Relaxed structures: Im-3m Ta(110) on I4/mcm AgAuF4(100)

8 cells of Ta(110) on 1 of AgAuF4(100), with [1-1-1] along [010]; the film is strained by +4.0% and −4.9% in the plane and +0.3% along its normal. The learned potential PET-MAD placed the film on the substrate, for up to three pairs of terminations. DFT then relaxed up to 6 Å on each side of the interface, with the rest of the substrate held and the rest of the film rigid, and the same atoms of each slab alone.

The interface (Ag16Au16F64Ta40), relaxed in r2SCAN+rVV10:
136
Lattice="5.6233 0 0 0 10.8029 0 0 0 46.08" pbc="T T F"
F 4.431 1.355 6.897
F 1.191 4.026 6.899
F 1.2 6.756 6.896
F 4.446 9.42 6.899
Au 0.156 5.396 7.79
Au 5.474 10.796 7.789
Ag 2.811 2.695 7.87
Ag 2.811 8.097 7.878
F 0.91 1.361 8.697
F 4.703 4.039 8.699
F 4.717 6.763 8.698
F 0.927 9.444 8.702
F 3.752 1.381 9.75
F 1.873 4.013 9.752
F 1.869 6.78 9.752
F 3.756 9.418 9.756
Au 2.776 0 10.719
Ag 5.623 2.698 10.662
Au 2.847 5.399 10.718
Ag 0.002 8.1 10.66
F 1.805 1.383 11.686
F 3.823 4.02 11.687
F 3.82 6.782 11.684
F 1.8 9.424 11.688
F 4.64 1.384 12.587
F 0.983 4.018 12.587
F 0.983 6.785 12.587
F 4.64 9.419 12.587
Au 0 0 13.57
Ag 2.812 2.701 13.57
Au 0 5.401 13.57
Ag 2.812 8.102 13.57
F 0.983 1.384 14.554
F 4.64 4.018 14.554
F 4.64 6.785 14.554
F 0.983 9.419 14.554
F 3.795 1.384 15.399
F 1.828 4.018 15.399
F 1.828 6.785 15.399
F 3.795 9.419 15.399
Au 2.812 0 16.382
Ag 0 2.701 16.382
Au 2.812 5.401 16.382
Ag 0 8.102 16.382
F 1.828 1.384 17.365
F 3.795 4.018 17.365
F 3.795 6.785 17.365
F 1.828 9.419 17.365
F 4.64 1.384 18.21
F 0.983 4.018 18.21
F 0.983 6.785 18.21
F 4.64 9.419 18.21
Au 0 0 19.194
Ag 2.812 2.701 19.194
Au 0 5.401 19.194
Ag 2.812 8.102 19.194
F 0.983 1.384 20.177
F 4.64 4.018 20.177
F 4.64 6.785 20.177
F 0.983 9.419 20.177
F 3.795 1.384 21.022
F 1.828 4.018 21.022
F 1.828 6.785 21.022
F 3.795 9.419 21.022
Au 2.812 0 22.005
Ag 0 2.701 22.005
Au 2.812 5.401 22.005
Ag 0 8.102 22.005
F 1.828 1.384 22.989
F 3.795 4.018 22.989
F 3.795 6.785 22.989
F 1.828 9.419 22.989
F 4.626 1.361 23.814
F 0.916 6.725 23.767
F 0.937 3.998 23.873
F 4.665 9.412 23.929
Au 0.048 0.047 24.801
Au 5.605 5.392 24.844
Ag 2.804 8.046 24.804
Ag 2.839 2.772 24.922
F 1.172 9.545 25.739
F 1.018 1.44 25.76
F 4.628 6.818 25.783
F 4.653 4.066 25.91
F 3.926 1.361 26.487
F 1.699 6.928 26.504
F 1.672 3.95 26.649
Ag 0.035 8.257 27.378
Ag 0.077 2.616 27.672
Au 4.731 10.725 27.871
Au 1.081 5.518 28.081
F 3.73 4.378 28.547
F 3.979 6.697 28.54
F 2.402 8.5 28.611
F 2.732 2.267 28.734
F 1.898 10.765 28.748
Ta 2.227 4.079 30.031
Ta 5.406 6.93 30.039
Ta 0.546 9.583 29.988
Ta 3.426 9.65 30.032
Ta 1.313 1.482 30.094
Ta 4.211 1.504 30.069
Ta 5.068 4.093 30.052
Ta 2.57 6.951 30.051
Ta 1.031 5.545 32.28
Ta 3.83 5.528 32.268
Ta 1.643 8.27 32.327
Ta 4.473 8.268 32.342
Ta 2.394 0.147 32.385
Ta 5.205 0.134 32.356
Ta 0.345 2.815 32.405
Ta 3.164 2.826 32.377
Ta 1.387 1.512 34.682
Ta 4.198 1.512 34.682
Ta 2.09 4.212 34.682
Ta 4.901 4.212 34.682
Ta 2.793 6.913 34.682
Ta 5.604 6.913 34.682
Ta 0.684 9.614 34.682
Ta 3.495 9.614 34.682
Ta 2.444 0.164 37.043
Ta 5.255 0.164 37.043
Ta 0.335 2.864 37.043
Ta 3.147 2.864 37.043
Ta 1.038 5.565 37.043
Ta 3.849 5.565 37.043
Ta 1.741 8.266 37.043
Ta 4.552 8.266 37.043
Ta 1.391 1.517 39.248
Ta 4.203 1.517 39.248
Ta 2.094 4.217 39.248
Ta 4.906 4.217 39.248
Ta 2.797 6.918 39.248
Ta 5.609 6.918 39.248
Ta 0.688 9.619 39.248
Ta 3.5 9.619 39.248

The strained slab of Im-3m Ta(110) alone (Ta40), relaxed in r2SCAN+rVV10:
40
Lattice="5.6233 0 0 0 10.8029 0 0 0 22.4" pbc="T T F"
Ta 1.3 1.497 6.622
Ta 4.112 1.497 6.622
Ta 2.003 4.197 6.622
Ta 4.815 4.198 6.622
Ta 2.706 6.898 6.622
Ta 5.518 6.899 6.622
Ta 0.598 9.599 6.622
Ta 3.409 9.599 6.622
Ta 2.353 0.145 8.852
Ta 5.165 0.145 8.852
Ta 0.244 2.846 8.852
Ta 3.056 2.846 8.852
Ta 0.947 5.547 8.852
Ta 3.759 5.547 8.852
Ta 1.65 8.247 8.852
Ta 4.462 8.247 8.852
Ta 1.296 1.493 11.201
Ta 4.108 1.493 11.201
Ta 1.999 4.194 11.201
Ta 4.811 4.194 11.201
Ta 2.702 6.895 11.201
Ta 5.514 6.895 11.201
Ta 0.594 9.595 11.201
Ta 3.405 9.595 11.201
Ta 2.353 0.145 13.562
Ta 5.165 0.145 13.562
Ta 0.245 2.846 13.562
Ta 3.056 2.846 13.562
Ta 0.948 5.547 13.562
Ta 3.759 5.547 13.562
Ta 1.651 8.247 13.562
Ta 4.462 8.247 13.562
Ta 1.301 1.498 15.766
Ta 4.112 1.498 15.766
Ta 2.004 4.199 15.766
Ta 4.816 4.199 15.766
Ta 2.707 6.9 15.766
Ta 5.518 6.9 15.766
Ta 0.598 9.6 15.766
Ta 3.41 9.6 15.766
